Relaxed structures from a DFT study of O on As's site at the As core of the 90° Shockley partial in GaAs (F-43m)

They can include metastable forms and reference structures, such as a clean host or a free molecule. Learned potentials proposed many of the starting structures, and made any amorphous part.

The defect in the dipole's cell (As287Ga288O, net moment 1 μB), relaxed in r2SCAN:
576
Lattice="19.6274 -19.6999 0.0151 21.968 19.6999 -0.0305 0 0 16.0337" pbc="T T T"
As 10.973 -10.276 0.009
As 24.881 -10.23 0.002
Ga 20.278 -9.452 0.002
As 20.328 -6.991 0.008
As 27.215 -6.981 0.012
Ga 22.648 -6.155 0.009
Ga 29.521 -6.198 0.03
Ga 8.606 -6.126 0.007
As 8.516 -3.664 0.008
As 15.838 -3.699 -0.001
As 22.776 -3.697 0.014
Ga 18.2 -2.882 0.008
Ga 25.096 -2.857 0.01
As 18.534 -0.435 0.009
As 25.39 -0.406 0.008
Ga 20.859 0.418 -0.001
As 21.133 2.867 0.007
As 28.087 2.873 0.027
As 14.35 2.999 -0.003
Ga 16.639 3.746 0.004
Ga 23.462 3.706 0.012
As 30.559 6.123 0.033
As 16.709 6.181 0.007
As 23.577 6.162 0.004
Ga 32.91 6.928 -0.014
Ga 19.003 6.99 0
Ga 25.904 6.985 0.01
As 12.138 9.431 -0.013
As 19.027 9.437 -0.006
As 25.946 9.444 -0.005
Ga 14.437 10.22 0.017
Ga 21.326 10.259 -0.012
Ga 28.273 10.263 0.001
As 28.253 12.729 -0.018
As 29.584 -3.753 0.054
As 3.459 -0.416 0.051
Ga 7.902 0.417 0.059
Ga 30.473 3.647 0.086
As 14.424 12.66 0.052
Ga 31.879 -3.009 0.182
Ga 13.897 0.614 0.262
As 32.31 -0.616 0.567
Ga 11.633 0.613 1.322
As 34.658 -0.625 1.564
Ga 12.186 -6.07 1.939
As 12.249 -3.581 1.854
Ga 39.256 0.418 1.91
As 10.962 2.935 1.899
Ga 34.124 3.471 1.92
Ga 8.697 7.019 1.949
As 21.958 19.266 1.944
As 16.952 -16.837 1.961
Ga 19.26 -16 1.983
As 19.154 -13.548 1.996
As 26.039 -13.5 1.987
Ga 14.45 -12.787 1.989
Ga 21.46 -12.721 2
As 14.461 -10.296 1.994
As 21.436 -10.267 2.004
As 28.307 -10.251 1.995
Ga 16.795 -9.458 2.006
Ga 30.619 -9.503 2.008
Ga 9.818 -9.404 2.019
Ga 23.739 -9.433 2.009
As 30.616 -7.08 2.018
As 16.845 -6.985 2.016
As 23.775 -6.981 2.013
As 9.835 -6.909 2.007
Ga 19.182 -6.166 2.015
Ga 26.082 -6.168 2.013
As 5.035 -3.669 2.01
As 19.313 -3.704 2.026
As 26.172 -3.714 2.018
Ga 35.095 -3.022 1.958
Ga 21.652 -2.866 2.019
Ga 28.473 -2.916 2.036
Ga 14.691 -2.827 1.984
As 28.713 -0.459 1.997
As 21.933 -0.413 2.027
Ga 4.641 0.428 2.046
Ga 17.5 0.41 2.038
Ga 24.266 0.436 2.008
As 4.229 2.874 1.987
As 17.711 2.864 2.011
As 24.6 2.881 2.024
Ga 20.016 3.694 2.015
Ga 26.962 3.698 2.044
Ga 6.481 3.762 1.957
Ga 13.207 3.825 1.976
As 34.089 6.004 1.952
As 20.126 6.149 2.005
As 13.265 6.244 2.004
As 27.064 6.161 2.021
Ga 15.574 6.985 2.009
Ga 22.434 6.983 2.009
Ga 29.414 6.958 2.044
As 15.585 9.42 2.015
As 22.476 9.44 1.997
As 29.456 9.442 2.01
Ga 17.875 10.244 1.996
Ga 24.788 10.272 1.998
As 17.844 12.692 1.981
As 24.77 12.732 1.983
Ga 20.133 13.512 1.98
Ga 27.086 13.569 1.989
As 20.041 15.961 1.966
Ga 22.309 16.812 1.959
Ga 32.903 -6.301 2.099
Ga 7.355 -2.801 2.053
As 15.2 -0.409 2.068
As 31.658 2.749 2.09
As 32.86 -3.877 2.2
As 7.03 -0.345 2.194
Ga 30.989 0.363 2.376
As 11.762 -0.369 3.655
Ga 35.721 0.394 3.746
Ga 11.192 -2.766 3.913
As 38.099 -0.445 3.861
As 35.402 2.829 3.931
Ga 37.737 3.677 3.938
Ga 9.848 3.81 3.93
As 9.839 6.239 3.947
Ga 18.864 16.805 3.943
As 20.42 -16.828 3.992
Ga 22.711 -15.995 4.005
As 15.665 -13.563 3.993
As 22.607 -13.545 4.006
Ga 17.987 -12.733 4.001
Ga 24.898 -12.719 4.006
As 10.986 -10.293 4.006
As 17.969 -10.273 4.007
As 24.863 -10.274 4.011
Ga 27.159 -9.473 4.005
Ga 13.307 -9.414 3.992
Ga 20.288 -9.449 4.01
As 20.334 -6.99 4.015
As 27.164 -7.041 4.017
As 13.332 -6.919 3.978
Ga 29.474 -6.328 4.02
Ga 22.649 -6.156 4.018
Ga 15.689 -6.127 4.02
Ga 8.681 -6.016 4.02
As 29.465 -3.915 4.017
As 36.243 -3.763 3.978
As 15.788 -3.657 4.035
As 22.77 -3.701 4.023
As 8.706 -3.503 4.024
Ga 3.799 -2.878 4.002
Ga 18.173 -2.862 4.031
Ga 25.085 -2.873 4.024
As 3.445 -0.424 3.998
As 25.339 -0.419 4.023
Ga 1.119 0.421 3.962
Ga 27.642 0.404 3.98
As 28.133 2.833 4.043
As 14.281 2.875 3.965
As 21.138 2.87 4.026
As 7.564 2.998 3.986
Ga 16.58 3.682 4.008
Ga 23.467 3.708 4.028
As 16.679 6.134 4.011
As 23.585 6.169 4.016
Ga 32.94 6.903 3.975
Ga 12.133 7.021 4.009
Ga 18.98 6.958 4.006
Ga 25.913 7.001 4.019
As 12.13 9.446 4.016
As 19.015 9.409 3.995
As 25.966 9.468 4.004
Ga 14.444 10.19 4.029
Ga 21.314 10.244 3.999
Ga 28.298 10.307 4.005
As 21.286 12.697 3.984
As 28.31 12.79 3.99
Ga 16.697 13.486 3.989
Ga 23.583 13.531 3.982
As 23.476 15.986 3.967
As 18.509 -0.415 4.094
Ga 14.063 0.404 4.06
Ga 20.857 0.419 4.064
Ga 30.563 3.596 4.108
As 30.587 6.087 4.054
As 14.435 12.615 4.057
Ga 31.683 -3.05 4.206
Ga 8.056 0.611 4.273
As 31.159 -0.647 4.705
Ga 10.309 0.604 5.333
As 28.896 -0.608 5.817
As 34.817 -0.484 5.805
Ga 39.257 0.414 5.891
As 10.934 2.927 5.91
As 21.982 19.279 5.935
As 16.943 -16.835 5.987
Ga 19.254 -16.005 6.001
As 19.151 -13.549 6.011
As 26.034 -13.5 6.025
Ga 14.505 -12.723 6.003
Ga 21.458 -12.726 6.015
As 14.488 -10.252 5.997
As 21.432 -10.27 6.018
As 28.308 -10.253 6.01
Ga 30.611 -9.475 6.037
Ga 9.827 -9.422 6.017
Ga 16.819 -9.437 6.012
Ga 23.733 -9.44 6.016
As 16.865 -6.974 6.012
As 23.767 -6.991 6.024
As 30.611 -7.047 6.047
As 9.839 -6.923 6.018
Ga 19.201 -6.159 6.022
Ga 26.073 -6.193 6.026
Ga 12.184 -6.073 6.003
As 5.008 -3.694 6.003
As 19.335 -3.702 6.025
As 26.149 -3.747 6.034
As 12.239 -3.579 6.003
Ga 28.451 -3.013 6.01
Ga 21.675 -2.866 6.037
Ga 35.098 -2.946 5.969
Ga 7.317 -2.819 6.006
Ga 4.46 0.423 6.039
As 4.215 2.881 6.002
As 17.687 2.862 6.023
As 24.616 2.883 6.031
Ga 13.225 3.722 5.977
Ga 20.003 3.689 6.023
Ga 26.974 3.696 6.023
Ga 34.23 3.665 5.998
Ga 6.482 3.762 6.014
As 20.114 6.149 6.017
As 34.154 6.13 5.986
As 13.25 6.169 6
As 27.074 6.16 6.02
Ga 8.7 7.01 5.969
Ga 15.554 6.952 6.016
Ga 22.426 6.978 6.015
Ga 29.42 6.97 6.032
As 15.581 9.388 6.026
As 22.468 9.435 6.006
As 29.458 9.448 6.009
Ga 17.874 10.215 5.998
Ga 24.781 10.265 6.003
As 17.853 12.658 5.978
As 24.756 12.723 5.99
Ga 20.128 13.521 5.98
Ga 27.071 13.551 5.986
As 20.026 15.977 5.95
Ga 22.301 16.821 5.962
Ga 32.914 -6.3 6.069
As 32.891 -3.873 6.122
Ga 14.651 -2.798 6.063
As 6.755 -0.405 6.091
As 22.002 -0.418 6.053
Ga 17.333 0.416 6.093
Ga 24.333 0.435 6.059
As 31.902 2.81 6.113
As 14.935 -0.343 6.207
Ga 32.593 0.425 6.345
As 10.195 -0.394 7.652
Ga 35.959 0.377 7.791
As 36.271 -3.818 7.935
Ga 10.83 -2.79 7.911
As 38.248 -0.453 7.924
Ga 9.864 3.781 7.929
As 20.406 -16.831 8.017
Ga 22.7 -15.997 8.021
As 15.672 -13.553 8.015
As 22.611 -13.54 8.022
Ga 17.99 -12.724 8.02
Ga 24.894 -12.674 8.019
As 10.989 -10.281 8.03
As 17.972 -10.261 8.022
As 24.879 -10.231 8.023
Ga 13.319 -9.438 8.01
Ga 20.293 -9.438 8.026
Ga 27.184 -9.424 8.015
As 13.364 -6.959 7.989
As 20.342 -6.977 8.032
As 27.216 -6.978 8.032
Ga 15.714 -6.154 8.021
Ga 29.521 -6.184 8.05
Ga 8.607 -6.129 8.021
Ga 22.664 -6.147 8.036
As 8.515 -3.665 8.024
As 15.845 -3.694 8.021
As 22.802 -3.687 8.044
Ga 3.813 -2.864 8.016
Ga 18.209 -2.876 8.035
As 18.549 -0.43 8.04
As 25.573 -0.416 7.997
Ga 1.075 0.411 8.029
Ga 20.882 0.417 8.042
Ga 27.991 0.417 8.014
As 35.429 2.801 7.991
As 7.619 2.889 7.995
As 21.137 2.869 8.028
As 28.19 2.864 8.002
As 14.347 3 8.015
Ga 23.468 3.705 8.029
Ga 37.737 3.685 7.988
Ga 16.634 3.751 8.024
As 30.599 6.108 8.026
As 9.833 6.215 7.969
As 16.704 6.185 8.027
As 23.578 6.161 8.02
Ga 32.948 6.92 8.009
Ga 12.131 6.995 8.002
Ga 18.997 6.997 8.02
Ga 25.907 6.98 8.019
As 12.13 9.426 8.017
As 19.02 9.444 8.017
As 25.947 9.441 8.008
Ga 14.439 10.19 8.029
Ga 21.319 10.266 8.006
Ga 28.273 10.265 8.01
As 14.429 12.618 8.049
As 21.285 12.719 7.993
As 28.253 12.73 7.995
Ga 16.709 13.449 7.977
Ga 23.585 13.547 7.992
As 23.479 16.002 7.976
Ga 18.878 16.787 7.956
As 29.586 -3.73 8.051
Ga 25.133 -2.855 8.051
As 3.436 -0.414 8.08
Ga 7.899 0.415 8.072
Ga 30.589 3.626 8.069
Ga 31.907 -3.032 8.179
Ga 13.893 0.614 8.281
As 32.514 -0.654 8.57
Ga 11.63 0.614 9.335
As 34.769 -0.642 9.662
As 12.247 -3.579 9.871
Ga 35.162 -3.046 9.938
As 10.96 2.935 9.916
As 16.938 -16.858 10.022
Ga 19.245 -16.007 10.027
As 19.151 -13.552 10.024
As 26.041 -13.493 10.008
Ga 14.457 -12.782 10.026
Ga 21.459 -12.719 10.026
As 14.468 -10.291 10.022
As 21.444 -10.261 10.027
As 28.31 -10.237 10.017
Ga 16.8 -9.453 10.03
Ga 30.614 -9.471 10.034
Ga 9.822 -9.406 10.032
Ga 23.749 -9.42 10.033
As 16.853 -6.98 10.038
As 23.801 -6.966 10.038
As 9.837 -6.91 10.022
Ga 19.193 -6.16 10.038
Ga 12.186 -6.068 9.957
Ga 26.112 -6.141 10.041
As 5.031 -3.67 10.025
As 19.334 -3.697 10.049
Ga 21.68 -2.857 10.046
Ga 14.688 -2.825 10.002
As 22.027 -0.41 10.039
Ga 24.411 0.421 10.022
Ga 39.183 0.381 10.023
As 4.232 2.877 10.005
As 17.71 2.869 10.028
As 24.633 2.876 10.021
Ga 34.125 3.483 10.037
Ga 20.016 3.701 10.03
Ga 26.996 3.677 10.023
Ga 6.483 3.766 9.973
Ga 13.205 3.826 9.994
As 34.105 6.013 10.01
As 27.08 6.147 10.016
As 13.265 6.244 10.025
As 20.123 6.156 10.022
Ga 8.699 7.03 9.97
Ga 15.572 6.99 10.032
Ga 22.433 6.987 10.021
Ga 29.425 6.959 10.03
As 15.582 9.424 10.042
As 22.473 9.444 10.01
As 29.459 9.442 10.011
Ga 17.869 10.254 10.023
Ga 24.787 10.273 10.009
As 17.833 12.703 10.017
As 24.766 12.733 9.997
Ga 20.121 13.525 9.997
Ga 27.084 13.568 10.003
As 20.017 15.972 9.975
Ga 22.289 16.817 9.978
As 21.918 19.266 9.995
As 30.618 -7.04 10.05
Ga 32.927 -6.331 10.09
As 26.241 -3.685 10.055
Ga 28.56 -2.878 10.079
Ga 7.352 -2.802 10.068
As 15.196 -0.407 10.085
As 28.963 -0.436 10.098
Ga 4.637 0.429 10.065
Ga 17.495 0.415 10.055
As 31.684 2.799 10.117
As 32.937 -3.925 10.161
As 7.028 -0.345 10.209
Ga 31.291 0.38 10.391
As 11.756 -0.368 11.67
Ga 11.187 -2.766 11.929
As 37.909 -0.467 11.937
Ga 9.854 3.817 11.945
As 20.435 -16.831 12.016
Ga 22.722 -15.984 12.024
As 15.619 -13.643 12.025
As 22.621 -13.532 12.027
Ga 17.949 -12.775 12.025
Ga 24.913 -12.692 12.026
As 10.981 -10.281 12.03
As 17.956 -10.302 12.027
As 24.894 -10.239 12.032
Ga 20.28 -9.459 12.03
Ga 13.304 -9.413 12.014
Ga 27.194 -9.412 12.028
As 20.342 -6.995 12.034
As 27.235 -6.963 12.044
As 13.331 -6.918 11.996
Ga 15.688 -6.127 12.037
Ga 22.662 -6.148 12.039
Ga 8.68 -6.018 12.032
As 22.809 -3.69 12.044
As 36.256 -3.722 12.018
As 8.704 -3.505 12.036
Ga 3.794 -2.881 12.018
Ga 18.173 -2.86 12.042
As 3.447 -0.425 12.019
Ga 1.118 0.413 11.989
Ga 20.876 0.418 12.049
As 14.283 2.876 11.981
As 21.147 2.871 12.029
As 7.571 3.001 12
Ga 37.655 3.563 12.001
Ga 16.581 3.687 12.026
Ga 23.48 3.705 12.026
As 16.68 6.14 12.032
As 9.844 6.247 11.964
As 23.59 6.166 12.02
Ga 32.928 6.92 12.002
Ga 12.136 7.035 12.026
Ga 18.98 6.965 12.025
Ga 25.92 6.993 12.018
As 19.013 9.416 12.017
As 12.135 9.462 12.032
As 25.968 9.462 12.009
Ga 21.313 10.248 12.014
Ga 28.3 10.301 12.013
As 21.282 12.7 11.998
As 28.31 12.785 12.001
Ga 16.686 13.522 12.028
Ga 23.58 13.53 11.997
As 23.469 15.982 11.98
Ga 18.88 16.849 11.968
Ga 29.544 -6.168 12.059
As 15.789 -3.656 12.05
As 29.645 -3.716 12.08
Ga 25.138 -2.851 12.057
As 18.521 -0.414 12.094
As 25.487 -0.405 12.063
Ga 14.058 0.407 12.075
Ga 27.846 0.428 12.095
As 35.284 2.631 12.068
As 28.123 2.874 12.06
Ga 30.505 3.66 12.106
As 30.573 6.131 12.055
Ga 14.446 10.211 12.057
As 14.434 12.639 12.087
Ga 31.946 -2.913 12.157
Ga 35.084 0.096 12.217
As 32.503 -0.514 12.333
Ga 8.059 0.614 12.281
Ga 10.317 0.609 13.356
Ga 39.222 0.35 13.86
As 10.937 2.932 13.926
As 16.954 -16.886 14.002
Ga 19.253 -16.015 14.013
As 19.146 -13.561 14.026
As 26.049 -13.485 14.04
Ga 14.451 -12.779 14.02
Ga 21.456 -12.723 14.03
As 14.464 -10.292 14.013
As 21.439 -10.265 14.034
As 28.333 -10.222 14.026
Ga 16.797 -9.462 14.026
Ga 9.818 -9.41 14.034
Ga 23.745 -9.42 14.031
Ga 30.636 -9.423 14.047
As 16.854 -6.994 14.025
As 23.796 -6.965 14.041
As 9.834 -6.915 14.035
Ga 19.19 -6.17 14.032
Ga 12.181 -6.071 14.019
Ga 26.108 -6.138 14.045
As 5.011 -3.699 14.015
As 19.327 -3.71 14.033
As 12.237 -3.577 14.017
Ga 21.668 -2.87 14.037
Ga 7.32 -2.824 14.02
Ga 35.228 -2.738 14.033
O 35.308 -0.787 14.013
As 21.987 -0.42 14.042
Ga 4.479 0.429 14.047
Ga 24.312 0.436 14.031
As 4.233 2.887 14.015
As 17.692 2.861 14.034
As 24.602 2.885 14.04
Ga 34.082 3.579 14.014
Ga 13.229 3.725 13.992
Ga 20.011 3.687 14.03
Ga 26.95 3.717 14.049
Ga 6.497 3.773 14.03
As 20.121 6.146 14.028
As 34.083 6.07 14.014
As 13.255 6.172 14.012
As 27.061 6.175 14.035
Ga 8.714 7.034 13.984
Ga 15.556 6.963 14.037
Ga 22.434 6.975 14.025
As 22.472 9.432 14.017
As 29.451 9.455 14.027
Ga 17.873 10.228 14.02
Ga 24.786 10.258 14.015
As 17.848 12.673 14.004
As 24.759 12.717 14.001
Ga 20.131 13.52 14
Ga 27.074 13.545 14
As 20.027 15.966 13.969
Ga 22.301 16.814 13.982
As 21.973 19.268 13.952
As 30.663 -6.98 14.063
Ga 32.966 -6.186 14.102
As 26.241 -3.682 14.06
Ga 28.56 -2.861 14.077
Ga 14.649 -2.797 14.075
As 6.771 -0.407 14.105
As 28.989 -0.425 14.124
Ga 17.334 0.416 14.094
As 31.673 2.816 14.139
Ga 29.406 6.98 14.052
As 15.58 9.403 14.052
As 33.001 -3.731 14.173
As 14.935 -0.343 14.217
Ga 31.415 0.363 14.314
Ga 35.861 0.142 15.618
As 10.197 -0.395 15.673
Ga 10.832 -2.791 15.928
As 38.222 -0.48 15.918
As 35.373 2.641 15.899
Ga 9.868 3.784 15.945
As 20.424 -16.835 16.018
Ga 22.712 -15.995 16.03
As 15.638 -13.609 16.019
As 22.616 -13.539 16.032
Ga 17.962 -12.754 16.028
Ga 24.898 -12.673 16.031
As 17.955 -10.286 16.033
Ga 13.308 -9.445 16.019
Ga 27.185 -9.425 16.028
As 13.358 -6.965 16.001
Ga 15.707 -6.16 16.032
As 36.277 -3.77 16.001
Ga 3.822 -2.868 16.029
Ga 1.105 0.41 16.016
Ga 27.721 0.435 16.012
As 7.623 2.891 16.012
Ga 37.682 3.613 15.956
As 9.839 6.218 15.982
Ga 12.137 6.998 16.011
As 21.293 12.711 16.007
Ga 16.703 13.482 15.997
Ga 23.593 13.54 16.007
As 23.49 15.995 15.99
Ga 18.908 16.776 15.992
